Relaxed structures from a DFT study of an adlayer of HCOO on Ir(111)

They can include metastable forms and reference structures, such as a clean host or a free molecule. Learned potentials proposed many of the starting structures, and made any amorphous part.

A slab (C9H9Ir96O18), relaxed in rev-vdW-DF2 with the first 64 atoms held:
132
Lattice="10.9144 0 0 -5.4572 9.4522 0 0 0 27.5" pbc="T T F"
Ir 1.364 0.788 6
Ir 4.093 0.788 6
Ir 6.822 0.788 6
Ir 9.55 0.788 6
Ir 0 3.151 6
Ir 2.729 3.151 6
Ir 5.457 3.151 6
Ir 8.186 3.151 6
Ir -1.364 5.514 6
Ir 1.364 5.514 6
Ir 4.093 5.514 6
Ir 6.822 5.514 6
Ir -2.729 7.877 6
Ir 0 7.877 6
Ir 2.729 7.877 6
Ir 5.457 7.877 6
Ir 0 0 8.228
Ir 2.729 0 8.228
Ir 5.457 0 8.228
Ir 8.186 0 8.228
Ir -1.364 2.363 8.228
Ir 1.364 2.363 8.228
Ir 4.093 2.363 8.228
Ir 6.822 2.363 8.228
Ir -2.729 4.726 8.228
Ir 0 4.726 8.228
Ir 2.729 4.726 8.228
Ir 5.457 4.726 8.228
Ir -4.093 7.089 8.228
Ir -1.364 7.089 8.228
Ir 1.364 7.089 8.228
Ir 4.093 7.089 8.228
Ir 0 1.575 10.456
Ir 2.729 1.575 10.456
Ir 5.457 1.575 10.456
Ir 8.186 1.575 10.456
Ir -1.364 3.938 10.456
Ir 1.364 3.938 10.456
Ir 4.093 3.938 10.456
Ir 6.822 3.938 10.456
Ir -2.729 6.301 10.456
Ir 0 6.301 10.456
Ir 2.729 6.301 10.456
Ir 5.457 6.301 10.456
Ir -4.093 8.665 10.456
Ir -1.364 8.665 10.456
Ir 1.364 8.665 10.456
Ir 4.093 8.665 10.456
Ir 1.364 0.788 12.684
Ir 4.093 0.788 12.684
Ir 6.822 0.788 12.684
Ir 9.55 0.788 12.684
Ir 0 3.151 12.684
Ir 2.729 3.151 12.684
Ir 5.457 3.151 12.684
Ir 8.186 3.151 12.684
Ir -1.364 5.514 12.684
Ir 1.364 5.514 12.684
Ir 4.093 5.514 12.684
Ir 6.822 5.514 12.684
Ir -2.729 7.877 12.684
Ir 0 7.877 12.684
Ir 2.729 7.877 12.684
Ir 5.457 7.877 12.684
Ir 8.196 0.003 14.944
Ir 4.108 2.349 14.899
Ir -1.357 2.357 14.925
Ir 1.364 2.362 14.912
Ir 6.821 2.356 14.917
Ir -2.721 4.732 14.94
Ir 0.003 4.738 14.905
Ir 2.739 4.716 14.915
Ir 5.471 4.723 14.923
Ir -1.369 7.09 14.933
Ir 1.393 7.077 14.91
Ir 4.107 7.1 14.925
Ir -2.728 9.449 14.918
Ir 0.018 9.434 14.908
Ir 5.447 9.442 14.926
Ir -4.082 7.084 14.951
Ir 5.467 1.535 17.088
Ir 0.014 1.552 17.092
Ir 2.736 1.597 17.069
Ir 8.18 1.599 17.095
Ir -1.323 3.938 17.075
Ir 1.354 3.944 17.077
Ir 4.106 3.895 17.066
Ir 6.833 3.93 17.085
Ir -2.731 6.31 17.141
Ir 0.025 6.319 17.066
Ir 2.776 6.265 17.08
Ir 5.466 6.282 17.088
Ir 1.382 8.631 17.088
Ir -4.09 8.671 17.094
Ir -1.37 8.676 17.08
Ir 4.067 8.684 17.144
O 8.083 1.877 19.146
O 4.022 3.719 19.145
O -1.106 3.938 19.138
O 5.278 6.139 19.125
O -2.454 6.218 19.11
O 3.001 6.161 19.145
O 0.178 6.434 19.127
O -4.101 8.906 19.145
O 5.408 1.288 19.18
O 0.138 1.378 19.167
O 2.776 1.831 19.162
O 6.898 3.813 19.152
O 1.161 3.977 19.158
O 1.345 8.37 19.16
O 4.134 8.561 19.181
O -1.33 8.856 19.156
C 4.766 0.337 19.719
C 0.768 0.419 19.71
C 3.347 2.821 19.71
C 7.513 2.86 19.707
C 0.018 3.978 19.709
C 4.148 6.129 19.694
C 0.807 7.356 19.704
H 8.333 0.297 20.303
C -2.934 6.484 20.313
H -3.943 6.92 20.348
C 3.614 8.942 20.334
H 4.761 0.319 20.825
H 0.794 0.416 20.814
H 3.275 2.881 20.811
H 7.556 2.888 20.809
H -0.003 4.02 20.81
H 4.16 6.088 20.793
H 0.867 7.297 20.805
O -2.27 6.24 21.312
O 3.99 8.424 21.383

A slab (C9H9Ir96O18), relaxed in rev-vdW-DF2 with the first 64 atoms held:
132
Lattice="10.9144 0 0 -5.4572 9.4522 0 0 0 27.5" pbc="T T F"
Ir 1.364 0.788 6
Ir 4.093 0.788 6
Ir 6.822 0.788 6
Ir 9.55 0.788 6
Ir 0 3.151 6
Ir 2.729 3.151 6
Ir 5.457 3.151 6
Ir 8.186 3.151 6
Ir -1.364 5.514 6
Ir 1.364 5.514 6
Ir 4.093 5.514 6
Ir 6.822 5.514 6
Ir -2.729 7.877 6
Ir 0 7.877 6
Ir 2.729 7.877 6
Ir 5.457 7.877 6
Ir 0 0 8.228
Ir 2.729 0 8.228
Ir 5.457 0 8.228
Ir 8.186 0 8.228
Ir -1.364 2.363 8.228
Ir 1.364 2.363 8.228
Ir 4.093 2.363 8.228
Ir 6.822 2.363 8.228
Ir -2.729 4.726 8.228
Ir 0 4.726 8.228
Ir 2.729 4.726 8.228
Ir 5.457 4.726 8.228
Ir -4.093 7.089 8.228
Ir -1.364 7.089 8.228
Ir 1.364 7.089 8.228
Ir 4.093 7.089 8.228
Ir 0 1.575 10.456
Ir 2.729 1.575 10.456
Ir 5.457 1.575 10.456
Ir 8.186 1.575 10.456
Ir -1.364 3.938 10.456
Ir 1.364 3.938 10.456
Ir 4.093 3.938 10.456
Ir 6.822 3.938 10.456
Ir -2.729 6.301 10.456
Ir 0 6.301 10.456
Ir 2.729 6.301 10.456
Ir 5.457 6.301 10.456
Ir -4.093 8.665 10.456
Ir -1.364 8.665 10.456
Ir 1.364 8.665 10.456
Ir 4.093 8.665 10.456
Ir 1.364 0.788 12.684
Ir 4.093 0.788 12.684
Ir 6.822 0.788 12.684
Ir 9.55 0.788 12.684
Ir 0 3.151 12.684
Ir 2.729 3.151 12.684
Ir 5.457 3.151 12.684
Ir 8.186 3.151 12.684
Ir -1.364 5.514 12.684
Ir 1.364 5.514 12.684
Ir 4.093 5.514 12.684
Ir 6.822 5.514 12.684
Ir -2.729 7.877 12.684
Ir 0 7.877 12.684
Ir 2.729 7.877 12.684
Ir 5.457 7.877 12.684
Ir 8.211 0.009 14.948
Ir 4.1 2.346 14.903
Ir -1.353 2.361 14.937
Ir 1.355 2.358 14.931
Ir 6.821 2.355 14.915
Ir -2.724 4.723 14.921
Ir 0.002 4.742 14.906
Ir 2.733 4.713 14.915
Ir 5.458 4.713 14.919
Ir -1.362 7.096 14.919
Ir 1.395 7.083 14.909
Ir 4.104 7.103 14.924
Ir 6.814 7.074 14.916
Ir 0.023 9.437 14.904
Ir -2.732 9.451 14.924
Ir 0.006 0.003 14.96
Ir 5.464 1.541 17.081
Ir 2.713 1.581 17.083
Ir 8.178 1.603 17.097
Ir 4.091 3.884 17.07
Ir 6.83 3.93 17.078
Ir -1.338 3.969 17.073
Ir 1.338 3.957 17.077
Ir -2.716 6.297 17.079
Ir 0.02 6.344 17.074
Ir 2.771 6.27 17.078
Ir 5.453 6.261 17.073
Ir -4.069 8.623 17.098
Ir 1.4 8.645 17.086
Ir -1.354 8.684 17.077
Ir 0.019 1.543 17.155
Ir 4.099 8.688 17.152
O 8.068 1.894 19.145
O 6.893 3.834 19.144
O -1.159 4.144 19.119
O 1.117 4.064 19.137
O 5.276 6.081 19.118
O 3 6.163 19.137
O -2.772 6.391 19.146
O -3.953 8.327 19.144
O 5.405 1.338 19.173
O -0.124 1.699 19.169
O 2.706 1.805 19.159
O 3.956 3.693 19.152
O 0.163 6.53 19.155
O 1.412 8.419 19.161
O 4.239 8.526 19.164
O -1.289 8.884 19.17
C 4.784 0.386 19.725
C 3.254 2.807 19.711
C 7.506 2.88 19.702
C -0.027 4.134 19.689
C 4.144 6.086 19.688
C -3.388 7.343 19.703
C 0.86 7.42 19.713
H 0.961 0.348 20.282
H 8.619 0.421 20.289
C 0.418 1.298 20.309
C 3.713 8.927 20.31
H 4.778 0.388 20.831
H 3.128 2.885 20.805
H 7.555 2.906 20.804
H -0.033 4.199 20.784
H 4.15 6.01 20.783
H -3.433 7.322 20.805
H 0.975 7.349 20.809
O 0.265 1.952 21.336
O 3.884 8.276 21.336

A slab (C9H9Ir96O18), relaxed in rev-vdW-DF2 with the first 64 atoms held:
132
Lattice="10.9144 0 0 -5.4572 9.4522 0 0 0 27.5" pbc="T T F"
Ir 1.364 0.788 6
Ir 4.093 0.788 6
Ir 6.822 0.788 6
Ir 9.55 0.788 6
Ir 0 3.151 6
Ir 2.729 3.151 6
Ir 5.457 3.151 6
Ir 8.186 3.151 6
Ir -1.364 5.514 6
Ir 1.364 5.514 6
Ir 4.093 5.514 6
Ir 6.822 5.514 6
Ir -2.729 7.877 6
Ir 0 7.877 6
Ir 2.729 7.877 6
Ir 5.457 7.877 6
Ir 0 0 8.228
Ir 2.729 0 8.228
Ir 5.457 0 8.228
Ir 8.186 0 8.228
Ir -1.364 2.363 8.228
Ir 1.364 2.363 8.228
Ir 4.093 2.363 8.228
Ir 6.822 2.363 8.228
Ir -2.729 4.726 8.228
Ir 0 4.726 8.228
Ir 2.729 4.726 8.228
Ir 5.457 4.726 8.228
Ir -4.093 7.089 8.228
Ir -1.364 7.089 8.228
Ir 1.364 7.089 8.228
Ir 4.093 7.089 8.228
Ir 0 1.575 10.456
Ir 2.729 1.575 10.456
Ir 5.457 1.575 10.456
Ir 8.186 1.575 10.456
Ir -1.364 3.938 10.456
Ir 1.364 3.938 10.456
Ir 4.093 3.938 10.456
Ir 6.822 3.938 10.456
Ir -2.729 6.301 10.456
Ir 0 6.301 10.456
Ir 2.729 6.301 10.456
Ir 5.457 6.301 10.456
Ir -4.093 8.665 10.456
Ir -1.364 8.665 10.456
Ir 1.364 8.665 10.456
Ir 4.093 8.665 10.456
Ir 1.364 0.788 12.684
Ir 4.093 0.788 12.684
Ir 6.822 0.788 12.684
Ir 9.55 0.788 12.684
Ir 0 3.151 12.684
Ir 2.729 3.151 12.684
Ir 5.457 3.151 12.684
Ir 8.186 3.151 12.684
Ir -1.364 5.514 12.684
Ir 1.364 5.514 12.684
Ir 4.093 5.514 12.684
Ir 6.822 5.514 12.684
Ir -2.729 7.877 12.684
Ir 0 7.877 12.684
Ir 2.729 7.877 12.684
Ir 5.457 7.877 12.684
Ir 2.732 0.002 14.919
Ir -1.359 2.359 14.925
Ir 1.37 2.367 14.907
Ir 4.118 2.356 14.903
Ir 6.834 2.367 14.938
Ir -0.005 4.735 14.91
Ir 2.739 4.716 14.917
Ir 5.481 4.723 14.947
Ir -1.373 7.089 14.937
Ir 1.384 7.071 14.904
Ir 4.108 7.092 14.912
Ir 0.012 9.437 14.903
Ir 2.723 9.442 14.906
Ir 5.454 9.443 14.905
Ir 8.184 4.724 14.961
Ir -4.076 7.08 14.954
Ir 5.476 1.534 17.077
Ir 0.029 1.56 17.074
Ir 2.744 1.606 17.076
Ir 8.203 1.55 17.077
Ir -1.34 3.918 17.088
Ir 1.348 3.948 17.082
Ir 4.102 3.911 17.075
Ir 6.837 3.926 17.147
Ir 0.016 6.313 17.061
Ir 2.771 6.274 17.077
Ir 5.462 6.306 17.104
Ir 1.366 8.621 17.073
Ir -4.092 8.678 17.087
Ir -1.377 8.68 17.085
Ir 4.083 8.672 17.085
Ir -2.728 6.317 17.158
O 5.431 1.299 19.138
O 8.251 1.36 19.135
O 6.854 3.567 19.106
O 4.011 3.782 19.148
O -1.147 3.869 19.141
O -2.502 6.142 19.146
O 0.15 6.432 19.112
O -4.159 8.904 19.148
O 0.182 1.426 19.16
O 2.805 1.866 19.176
O 1.125 3.993 19.161
O 2.976 6.244 19.157
O 5.246 6.369 19.171
O 1.315 8.369 19.164
O 3.916 8.837 19.175
O -1.333 8.887 19.158
C 4.787 0.372 19.703
C 8.761 0.365 19.708
C 0.784 0.456 19.709
C 3.376 2.858 19.722
C -0.024 3.954 19.708
C 4.108 6.312 19.719
C 0.76 7.361 19.701
C 6.615 4.008 20.325
C -2.575 6.732 20.326
H 6.576 5.103 20.433
H -3.386 7.471 20.43
H 4.8 0.38 20.808
H 8.689 0.36 20.811
H 0.846 0.481 20.812
H 3.348 2.902 20.825
H -0.047 4.002 20.809
H 4.104 6.31 20.823
H 0.771 7.307 20.803
O 6.456 3.248 21.27
O -1.832 6.431 21.251

A slab (C10H10Ir96O20), relaxed in rev-vdW-DF2 with the first 64 atoms held:
136
Lattice="10.9144 0 0 -5.4572 9.4522 0 0 0 27.5" pbc="T T F"
Ir 1.364 0.788 6
Ir 4.093 0.788 6
Ir 6.822 0.788 6
Ir 9.55 0.788 6
Ir 0 3.151 6
Ir 2.729 3.151 6
Ir 5.457 3.151 6
Ir 8.186 3.151 6
Ir -1.364 5.514 6
Ir 1.364 5.514 6
Ir 4.093 5.514 6
Ir 6.822 5.514 6
Ir -2.729 7.877 6
Ir 0 7.877 6
Ir 2.729 7.877 6
Ir 5.457 7.877 6
Ir 0 0 8.228
Ir 2.729 0 8.228
Ir 5.457 0 8.228
Ir 8.186 0 8.228
Ir -1.364 2.363 8.228
Ir 1.364 2.363 8.228
Ir 4.093 2.363 8.228
Ir 6.822 2.363 8.228
Ir -2.729 4.726 8.228
Ir 0 4.726 8.228
Ir 2.729 4.726 8.228
Ir 5.457 4.726 8.228
Ir -4.093 7.089 8.228
Ir -1.364 7.089 8.228
Ir 1.364 7.089 8.228
Ir 4.093 7.089 8.228
Ir 0 1.575 10.456
Ir 2.729 1.575 10.456
Ir 5.457 1.575 10.456
Ir 8.186 1.575 10.456
Ir -1.364 3.938 10.456
Ir 1.364 3.938 10.456
Ir 4.093 3.938 10.456
Ir 6.822 3.938 10.456
Ir -2.729 6.301 10.456
Ir 0 6.301 10.456
Ir 2.729 6.301 10.456
Ir 5.457 6.301 10.456
Ir -4.093 8.665 10.456
Ir -1.364 8.665 10.456
Ir 1.364 8.665 10.456
Ir 4.093 8.665 10.456
Ir 1.364 0.788 12.684
Ir 4.093 0.788 12.684
Ir 6.822 0.788 12.684
Ir 9.55 0.788 12.684
Ir 0 3.151 12.684
Ir 2.729 3.151 12.684
Ir 5.457 3.151 12.684
Ir 8.186 3.151 12.684
Ir -1.364 5.514 12.684
Ir 1.364 5.514 12.684
Ir 4.093 5.514 12.684
Ir 6.822 5.514 12.684
Ir -2.729 7.877 12.684
Ir 0 7.877 12.684
Ir 2.729 7.877 12.684
Ir 5.457 7.877 12.684
Ir 8.192 0.005 14.906
Ir -1.362 2.365 14.908
Ir 1.369 2.36 14.936
Ir 4.083 2.362 14.945
Ir 6.811 2.359 14.903
Ir -2.721 4.73 14.936
Ir 0.009 4.74 14.911
Ir 2.749 4.71 14.938
Ir 5.463 4.72 14.942
Ir -1.363 7.084 14.932
Ir 1.392 7.078 14.904
Ir 4.112 7.095 14.909
Ir -5.431 9.44 14.917
Ir -2.73 9.449 14.946
Ir 0.01 9.439 14.901
Ir -4.072 7.078 14.956
Ir 5.452 1.538 17.064
Ir -0.019 1.556 17.073
Ir 2.681 1.592 17.148
Ir 8.159 1.594 17.061
Ir -1.325 3.943 17.071
Ir 1.36 3.944 17.092
Ir 4.116 3.898 17.145
Ir 6.837 3.922 17.083
Ir -2.724 6.283 17.148
Ir 0.04 6.33 17.069
Ir 2.78 6.29 17.074
Ir 5.458 6.295 17.092
Ir -4.057 8.644 17.142
Ir 1.393 8.643 17.071
Ir -1.354 8.673 17.069
Ir 4.087 8.695 17.053
O 5.43 1.299 19.097
O -0.254 1.401 19.113
O 8.047 1.759 19.137
O 6.955 3.74 19.136
O -1.106 3.972 19.118
O 1.162 4.002 19.147
O 4.017 3.996 19.137
O -2.435 6.296 19.123
O 2.99 6.397 19.119
O 5.255 6.407 19.128
O 0.237 6.492 19.121
O 1.392 8.447 19.142
O -4.215 8.659 19.135
O -1.248 8.834 19.113
O 4.036 8.911 19.093
O 2.793 1.592 19.173
C 4.782 0.37 19.667
C 10.047 0.439 19.67
C 7.526 2.761 19.701
C 0.019 4.041 19.695
C 4.121 6.506 19.689
C 0.866 7.427 19.689
C -2.889 5.847 20.297
C 2.262 1.748 20.377
H 1.196 1.984 20.418
C 4.484 3.732 20.353
H 6.934 5.742 20.376
C -3.843 8.414 20.384
H 5.045 2.8 20.46
H -2.763 8.301 20.552
H 4.751 0.399 20.767
H 9.984 0.461 20.767
H 7.562 2.792 20.804
H -0.008 4.131 20.794
H 4.129 6.703 20.767
H 0.922 7.372 20.789
O -2.125 5.649 21.226
O 4.255 4.472 21.294
O -4.666 8.363 21.284
O 2.938 1.604 21.385

A slab (C10H10Ir96O20), relaxed in rev-vdW-DF2 with the first 64 atoms held:
136
Lattice="10.9144 0 0 -5.4572 9.4522 0 0 0 27.5" pbc="T T F"
Ir 1.364 0.788 6
Ir 4.093 0.788 6
Ir 6.822 0.788 6
Ir 9.55 0.788 6
Ir 0 3.151 6
Ir 2.729 3.151 6
Ir 5.457 3.151 6
Ir 8.186 3.151 6
Ir -1.364 5.514 6
Ir 1.364 5.514 6
Ir 4.093 5.514 6
Ir 6.822 5.514 6
Ir -2.729 7.877 6
Ir 0 7.877 6
Ir 2.729 7.877 6
Ir 5.457 7.877 6
Ir 0 0 8.228
Ir 2.729 0 8.228
Ir 5.457 0 8.228
Ir 8.186 0 8.228
Ir -1.364 2.363 8.228
Ir 1.364 2.363 8.228
Ir 4.093 2.363 8.228
Ir 6.822 2.363 8.228
Ir -2.729 4.726 8.228
Ir 0 4.726 8.228
Ir 2.729 4.726 8.228
Ir 5.457 4.726 8.228
Ir -4.093 7.089 8.228
Ir -1.364 7.089 8.228
Ir 1.364 7.089 8.228
Ir 4.093 7.089 8.228
Ir 0 1.575 10.456
Ir 2.729 1.575 10.456
Ir 5.457 1.575 10.456
Ir 8.186 1.575 10.456
Ir -1.364 3.938 10.456
Ir 1.364 3.938 10.456
Ir 4.093 3.938 10.456
Ir 6.822 3.938 10.456
Ir -2.729 6.301 10.456
Ir 0 6.301 10.456
Ir 2.729 6.301 10.456
Ir 5.457 6.301 10.456
Ir -4.093 8.665 10.456
Ir -1.364 8.665 10.456
Ir 1.364 8.665 10.456
Ir 4.093 8.665 10.456
Ir 1.364 0.788 12.684
Ir 4.093 0.788 12.684
Ir 6.822 0.788 12.684
Ir 9.55 0.788 12.684
Ir 0 3.151 12.684
Ir 2.729 3.151 12.684
Ir 5.457 3.151 12.684
Ir 8.186 3.151 12.684
Ir -1.364 5.514 12.684
Ir 1.364 5.514 12.684
Ir 4.093 5.514 12.684
Ir 6.822 5.514 12.684
Ir -2.729 7.877 12.684
Ir 0 7.877 12.684
Ir 2.729 7.877 12.684
Ir 5.457 7.877 12.684
Ir 2.738 0.005 14.921
Ir 8.195 0.011 14.93
Ir 1.371 2.36 14.929
Ir 4.092 2.363 14.94
Ir 9.545 2.361 14.937
Ir -2.723 4.716 14.946
Ir 0.006 4.737 14.916
Ir 2.745 4.709 14.934
Ir -1.353 7.082 14.914
Ir 1.389 7.08 14.906
Ir 4.102 7.094 14.905
Ir 6.823 7.066 14.905
Ir -5.439 9.446 14.905
Ir 0.022 9.445 14.903
Ir 6.833 2.367 14.951
Ir 5.466 4.705 14.951
Ir 0.002 1.542 17.071
Ir 5.451 1.547 17.072
Ir 2.687 1.569 17.14
Ir 8.154 1.591 17.143
Ir -1.339 3.947 17.092
Ir 1.348 3.939 17.076
Ir 4.087 3.894 17.127
Ir -2.711 6.305 17.083
Ir 0.028 6.328 17.083
Ir 2.769 6.295 17.067
Ir 5.445 6.297 17.069
Ir -4.06 8.624 17.061
Ir 1.399 8.642 17.083
Ir -1.341 8.671 17.051
Ir 4.111 8.69 17.069
Ir 6.841 3.949 17.161
O -0.013 1.303 19.109
O 5.335 1.319 19.093
O 8.287 1.597 19.146
O -1.091 3.967 19.136
O 1.175 3.974 19.122
O 3.889 3.96 19.096
O 5.254 6.337 19.109
O 2.989 6.371 19.115
O -2.754 6.51 19.136
O -3.952 8.43 19.107
O -1.243 8.797 19.098
O 4.256 8.823 19.123
O 2.702 1.474 19.182
O 6.626 4.002 19.152
O 0.204 6.502 19.154
O 1.404 8.437 19.157
C 10.344 0.318 19.684
C 4.706 0.375 19.655
C 0.046 3.99 19.692
C 4.124 6.367 19.681
C 0.861 7.43 19.709
C -3.348 7.484 19.691
C 7.179 4.439 20.29
H 8.272 4.37 20.34
C 2.153 1.491 20.395
C 7.831 1.663 20.383
C 4.077 3.604 20.363
H 6.755 1.842 20.495
H 4.897 2.897 20.54
H 1.566 2.383 20.634
H 10.43 0.278 20.778
H 4.643 0.406 20.754
H 0.051 4.014 20.795
H 4.133 6.369 20.782
H 0.939 7.379 20.809
H -3.344 7.511 20.792
O 2.381 0.63 21.231
O 6.486 4.811 21.22
O 8.578 1.546 21.345
O 3.38 4.059 21.252

A slab (C10H10Ir96O20), relaxed in rev-vdW-DF2 with the first 64 atoms held:
136
Lattice="10.9144 0 0 -5.4572 9.4522 0 0 0 27.5" pbc="T T F"
Ir 1.364 0.788 6
Ir 4.093 0.788 6
Ir 6.822 0.788 6
Ir 9.55 0.788 6
Ir 0 3.151 6
Ir 2.729 3.151 6
Ir 5.457 3.151 6
Ir 8.186 3.151 6
Ir -1.364 5.514 6
Ir 1.364 5.514 6
Ir 4.093 5.514 6
Ir 6.822 5.514 6
Ir -2.729 7.877 6
Ir 0 7.877 6
Ir 2.729 7.877 6
Ir 5.457 7.877 6
Ir 0 0 8.228
Ir 2.729 0 8.228
Ir 5.457 0 8.228
Ir 8.186 0 8.228
Ir -1.364 2.363 8.228
Ir 1.364 2.363 8.228
Ir 4.093 2.363 8.228
Ir 6.822 2.363 8.228
Ir -2.729 4.726 8.228
Ir 0 4.726 8.228
Ir 2.729 4.726 8.228
Ir 5.457 4.726 8.228
Ir -4.093 7.089 8.228
Ir -1.364 7.089 8.228
Ir 1.364 7.089 8.228
Ir 4.093 7.089 8.228
Ir 0 1.575 10.456
Ir 2.729 1.575 10.456
Ir 5.457 1.575 10.456
Ir 8.186 1.575 10.456
Ir -1.364 3.938 10.456
Ir 1.364 3.938 10.456
Ir 4.093 3.938 10.456
Ir 6.822 3.938 10.456
Ir -2.729 6.301 10.456
Ir 0 6.301 10.456
Ir 2.729 6.301 10.456
Ir 5.457 6.301 10.456
Ir -4.093 8.665 10.456
Ir -1.364 8.665 10.456
Ir 1.364 8.665 10.456
Ir 4.093 8.665 10.456
Ir 1.364 0.788 12.684
Ir 4.093 0.788 12.684
Ir 6.822 0.788 12.684
Ir 9.55 0.788 12.684
Ir 0 3.151 12.684
Ir 2.729 3.151 12.684
Ir 5.457 3.151 12.684
Ir 8.186 3.151 12.684
Ir -1.364 5.514 12.684
Ir 1.364 5.514 12.684
Ir 4.093 5.514 12.684
Ir 6.822 5.514 12.684
Ir -2.729 7.877 12.684
Ir 0 7.877 12.684
Ir 2.729 7.877 12.684
Ir 5.457 7.877 12.684
Ir 8.192 0.002 14.907
Ir -1.363 2.362 14.908
Ir 1.366 2.356 14.938
Ir 4.081 2.359 14.937
Ir 6.81 2.358 14.901
Ir -2.718 4.733 14.931
Ir 0.008 4.741 14.91
Ir 2.745 4.707 14.941
Ir 5.462 4.72 14.935
Ir -1.361 7.088 14.937
Ir 1.394 7.076 14.909
Ir 4.113 7.094 14.908
Ir -5.432 9.438 14.918
Ir 0.01 9.44 14.906
Ir -4.069 7.08 14.954
Ir -2.729 9.449 14.951
Ir 5.451 1.543 17.06
Ir -0.025 1.553 17.073
Ir 8.158 1.589 17.063
Ir -1.327 3.942 17.065
Ir 1.356 3.942 17.097
Ir 4.098 3.912 17.124
Ir 6.85 3.919 17.065
Ir -2.721 6.285 17.148
Ir 0.041 6.33 17.073
Ir 2.784 6.28 17.09
Ir 5.468 6.294 17.081
Ir -4.056 8.647 17.145
Ir 1.395 8.639 17.075
Ir -1.351 8.68 17.084
Ir 4.084 8.686 17.055
Ir 2.678 1.593 17.152
O -0.292 1.394 19.11
O 5.416 1.36 19.097
O 8.012 1.736 19.134
O 6.972 3.741 19.099
O 4.409 3.824 19.082
O -1.137 3.966 19.114
O -2.45 6.318 19.125
O 5.307 6.396 19.121
O 0.232 6.491 19.126
O 1.399 8.439 19.146
O -4.214 8.675 19.139
O -1.232 8.874 19.132
O 4.034 8.883 19.097
O 2.781 1.615 19.184
O 1.128 3.99 19.157
O 3.042 6.326 19.163
C 4.786 0.429 19.678
C 10.03 0.421 19.671
C 7.467 2.74 19.686
C -0.019 4.028 19.699
C 4.187 6.459 19.701
C 0.845 7.436 19.695
C 4.004 3.88 20.342
C -2.825 5.825 20.311
C 2.197 1.652 20.374
H 1.142 1.939 20.39
H 7.021 5.582 20.413
C -3.857 8.356 20.379
H 2.918 4.015 20.484
H -2.778 8.264 20.556
H 9.972 0.443 20.768
H 4.756 0.473 20.776
H 7.42 2.753 20.787
H -0.056 4.114 20.798
H 4.221 6.601 20.794
H 0.874 7.397 20.798
O -2.025 5.731 21.224
O 4.801 3.834 21.262
O -4.694 8.24 21.26
O 2.814 1.393 21.396

A slab (C10H10Ir96O20), relaxed in rev-vdW-DF2 with the first 64 atoms held:
136
Lattice="10.9144 0 0 -5.4572 9.4522 0 0 0 27.5" pbc="T T F"
Ir 1.364 0.788 6
Ir 4.093 0.788 6
Ir 6.822 0.788 6
Ir 9.55 0.788 6
Ir 0 3.151 6
Ir 2.729 3.151 6
Ir 5.457 3.151 6
Ir 8.186 3.151 6
Ir -1.364 5.514 6
Ir 1.364 5.514 6
Ir 4.093 5.514 6
Ir 6.822 5.514 6
Ir -2.729 7.877 6
Ir 0 7.877 6
Ir 2.729 7.877 6
Ir 5.457 7.877 6
Ir 0 0 8.228
Ir 2.729 0 8.228
Ir 5.457 0 8.228
Ir 8.186 0 8.228
Ir -1.364 2.363 8.228
Ir 1.364 2.363 8.228
Ir 4.093 2.363 8.228
Ir 6.822 2.363 8.228
Ir -2.729 4.726 8.228
Ir 0 4.726 8.228
Ir 2.729 4.726 8.228
Ir 5.457 4.726 8.228
Ir -4.093 7.089 8.228
Ir -1.364 7.089 8.228
Ir 1.364 7.089 8.228
Ir 4.093 7.089 8.228
Ir 0 1.575 10.456
Ir 2.729 1.575 10.456
Ir 5.457 1.575 10.456
Ir 8.186 1.575 10.456
Ir -1.364 3.938 10.456
Ir 1.364 3.938 10.456
Ir 4.093 3.938 10.456
Ir 6.822 3.938 10.456
Ir -2.729 6.301 10.456
Ir 0 6.301 10.456
Ir 2.729 6.301 10.456
Ir 5.457 6.301 10.456
Ir -4.093 8.665 10.456
Ir -1.364 8.665 10.456
Ir 1.364 8.665 10.456
Ir 4.093 8.665 10.456
Ir 1.364 0.788 12.684
Ir 4.093 0.788 12.684
Ir 6.822 0.788 12.684
Ir 9.55 0.788 12.684
Ir 0 3.151 12.684
Ir 2.729 3.151 12.684
Ir 5.457 3.151 12.684
Ir 8.186 3.151 12.684
Ir -1.364 5.514 12.684
Ir 1.364 5.514 12.684
Ir 4.093 5.514 12.684
Ir 6.822 5.514 12.684
Ir -2.729 7.877 12.684
Ir 0 7.877 12.684
Ir 2.729 7.877 12.684
Ir 5.457 7.877 12.684
Ir 2.739 0.006 14.924
Ir 8.197 0.008 14.921
Ir 1.367 2.356 14.933
Ir 4.092 2.361 14.94
Ir 6.833 2.369 14.947
Ir 9.541 2.363 14.939
Ir 0.006 4.735 14.913
Ir 2.748 4.705 14.934
Ir -1.353 7.085 14.915
Ir 1.389 7.076 14.903
Ir 4.103 7.09 14.904
Ir 6.823 7.068 14.907
Ir -5.439 9.446 14.904
Ir 0.022 9.446 14.904
Ir -2.723 4.72 14.95
Ir 5.468 4.704 14.954
Ir -0.01 1.546 17.085
Ir 5.453 1.547 17.069
Ir 2.681 1.569 17.142
Ir 8.174 1.592 17.127
Ir -1.34 3.947 17.1
Ir 1.351 3.937 17.072
Ir 4.093 3.89 17.131
Ir -2.712 6.314 17.083
Ir 0.023 6.323 17.079
Ir 2.771 6.288 17.066
Ir 5.448 6.293 17.071
Ir -4.064 8.632 17.062
Ir 1.395 8.629 17.066
Ir -1.337 8.679 17.062
Ir 4.111 8.68 17.064
Ir 6.848 3.95 17.169
O 7.957 1.343 19.093
O 5.373 1.352 19.093
O 3.925 3.941 19.1
O 1.195 3.989 19.118
O 2.992 6.343 19.114
O 5.258 6.327 19.111
O 0.18 6.487 19.147
O -2.736 6.562 19.131
O 1.41 8.396 19.123
O -3.965 8.46 19.108
O -1.211 8.834 19.113
O 4.248 8.791 19.126
O -0.116 1.323 19.152
O 2.681 1.486 19.174
O 6.662 3.948 19.172
O -1.072 3.994 19.153
C 10.291 0.298 19.7
C 4.783 0.396 19.668
C 0.074 4.036 19.694
C 4.125 6.336 19.681
C 0.85 7.415 19.693
C -3.334 7.53 19.69
C 8.021 1.754 20.347
C 7.151 4.507 20.282
H -2.675 4.632 20.304
C 2.15 1.487 20.392
C 4.099 3.572 20.372
H 8.692 2.613 20.525
H 1.549 2.37 20.638
H 4.928 2.878 20.555
H 10.352 0.251 20.801
H 4.775 0.415 20.768
H 0.096 4.099 20.796
H 4.133 6.323 20.781
H 0.927 7.385 20.794
H -3.31 7.568 20.79
O 2.393 0.627 21.224
O 3.376 4.013 21.247
O 6.434 4.795 21.223
O 7.442 1.177 21.25
